Relaxed crystal structures

Li7N2F (R-3m), relaxed in r2SCAN:
{"group": "R-3m", "cell": {"a": 3.509, "c": 28.886}, "sites": [["Li", "3a", 0, 0, 0], ["N", "6c", 0, 0, 0.0668], ["Li", "6c", 0, 0, 0.1325], ["Li", "6c", 0, 0, 0.4092], ["Li", "6c", 0, 0, 0.2756], ["F", "3b", 0, 0, 0.5]]}

Li7N2F (R3m), relaxed in r2SCAN:
{"group": "R3m", "cell": {"a": 3.434, "c": 27.132}, "sites": [["N", "3a", 0, 0, 0], ["N", "3a", 0, 0, 0.4519], ["F", "3a", 0, 0, 0.2172], ["Li", "3a", 0, 0, 0.6635], ["Li", "3a", 0, 0, 0.7811], ["Li", "3a", 0, 0, 0.368], ["Li", "3a", 0, 0, 0.2871], ["Li", "3a", 0, 0, 0.0729], ["Li", "3a", 0, 0, 0.1494], ["Li", "3a", 0, 0, 0.5337]]}

Li7N2F (Cmmm), relaxed in r2SCAN:
{"group": "Cmmm", "cell": {"a": 3.691, "b": 15.037, "c": 3.715}, "sites": [["Li", "2a", 0, 0, 0], ["N", "4i", 0, 0.1437, 0], ["Li", "4j", 0, 0.1333, 0.5], ["Li", "4i", 0, 0.4104, 0], ["Li", "4i", 0, 0.2769, 0], ["F", "2c", 0.5, 0, 0.5]]}

Li7N2F (Cm), relaxed in r2SCAN:
{"group": "Cm", "cell": {"a": 17.061, "b": 3.492, "c": 3.766, "beta": 100.52}, "sites": [["Li", "2a", 0, 0, 0], ["Li", "2a", 0.1048, 0, 0.5817], ["Li", "2a", 0.2307, 0, 0.7201], ["Li", "2a", 0.4077, 0, 0.3082], ["Li", "2a", 0.5321, 0, 0.5487], ["Li", "2a", 0.6666, 0, 0.1528], ["Li", "2a", 0.8719, 0, 0.7255], ["N", "2a", 0.6584, 0, 0.6464], ["N", "2a", 0.9715, 0, 0.4692], ["F", "2a", 0.3409, 0, 0.8109]]}

Li5CN3 (R32), relaxed in r2SCAN:
{"group": "R32", "cell": {"a": 5.257, "c": 9.714}, "sites": [["C", "3a", 0, 0, 0], ["N", "9d", 0.2646, 0, 0], ["Li", "6c", 0, 0, 0.3534], ["Li", "9e", 0.6085, 0, 0.5]]}

Li5CN3 (Cm), relaxed in r2SCAN:
{"group": "Cm", "cell": {"a": 5.28, "b": 9.012, "c": 3.557, "beta": 120.75}, "sites": [["C", "2a", 0, 0, 0], ["N", "2a", 0.7248, 0, -0.0398], ["N", "4b", 0.1428, 0.135, 0.0333], ["Li", "2a", 0.5127, 0, 0.3191], ["Li", "4b", 0.8942, 0.1799, 0.2939], ["Li", "4b", 0.9041, 0.3432, 0.7694]]}

Li6BN3 (Cm), relaxed in r2SCAN:
{"group": "Cm", "cell": {"a": 5.315, "b": 9.61, "c": 3.612, "beta": 118.68}, "sites": [["Li", "2a", 0, 0, 0], ["Li", "2a", 0.2895, 0, 0.6768], ["Li", "4b", 0.0787, 0.1846, 0.5209], ["Li", "4b", 0.1277, 0.3243, 0.0594], ["B", "2a", 0.5372, 0, 0.3602], ["N", "2a", 0.8206, 0, 0.3741], ["N", "4b", 0.3732, 0.135, 0.3183]]}

Li4BeN2 (Cm), relaxed in r2SCAN:
{"group": "Cm", "cell": {"a": 7.162, "b": 3.09, "c": 5.607, "beta": 106.45}, "sites": [["N", "2a", 0, 0, 0], ["Be", "2a", 0.4794, 0, 0.1222], ["N", "2a", 0.4697, 0, 0.425], ["Li", "2a", 0.9154, 0, 0.6316], ["Li", "2a", 0.141, 0, 0.3967], ["Li", "2a", 0.8246, 0, 0.2331], ["Li", "2a", 0.6279, 0, 0.8162]]}

Li5GeN3 (Imm2), relaxed in PBEsol:
{"group": "Imm2", "cell": {"a": 3.297, "b": 10.165, "c": 4.826}, "sites": [["N", "2a", 0, 0, 0.04], ["N", "4d", 0, 0.3455, 0.9836], ["Ge", "2b", 0, 0.5, 0.7832], ["Li", "2b", 0, 0.5, 0.275], ["Li", "4d", 0, 0.1612, 0.7333], ["Li", "4d", 0, 0.1867, 0.2382]]}

Li7N2F (Cm), relaxed in PBEsol:
{"group": "Cm", "cell": {"a": 10.619, "b": 5.117, "c": 3.516, "beta": 107.54}, "sites": [["Li", "2a", 0, 0, 0], ["Li", "4b", 0.0135, 0.302, 0.4679], ["Li", "4b", 0.161, 0.259, 0.0905], ["Li", "4b", 0.3163, 0.1975, 0.7741], ["N", "2a", 0.1418, 0, 0.5769], ["N", "2a", 0.4897, 0, 0.941], ["F", "2a", 0.8167, 0, 0.0948]]}

Li7N2F (R3m), relaxed in PBEsol:
{"group": "R3m", "cell": {"a": 3.435, "c": 27.177}, "sites": [["N", "3a", 0, 0, 0], ["N", "3a", 0, 0, 0.4517], ["F", "3a", 0, 0, 0.2171], ["Li", "3a", 0, 0, 0.6638], ["Li", "3a", 0, 0, 0.7807], ["Li", "3a", 0, 0, 0.3682], ["Li", "3a", 0, 0, 0.2869], ["Li", "3a", 0, 0, 0.0727], ["Li", "3a", 0, 0, 0.1494], ["Li", "3a", 0, 0, 0.5336]]}

Li5GeN3 (Imm2), relaxed in r2SCAN:
{"group": "Imm2", "cell": {"a": 3.297, "b": 10.163, "c": 4.828}, "sites": [["N", "2a", 0, 0, 0.04], ["N", "4d", 0, 0.3459, 0.982], ["Ge", "2b", 0, 0.5, 0.7823], ["Li", "2b", 0, 0.5, 0.2738], ["Li", "4d", 0, 0.1614, 0.7318], ["Li", "4d", 0, 0.1865, 0.2371]]}
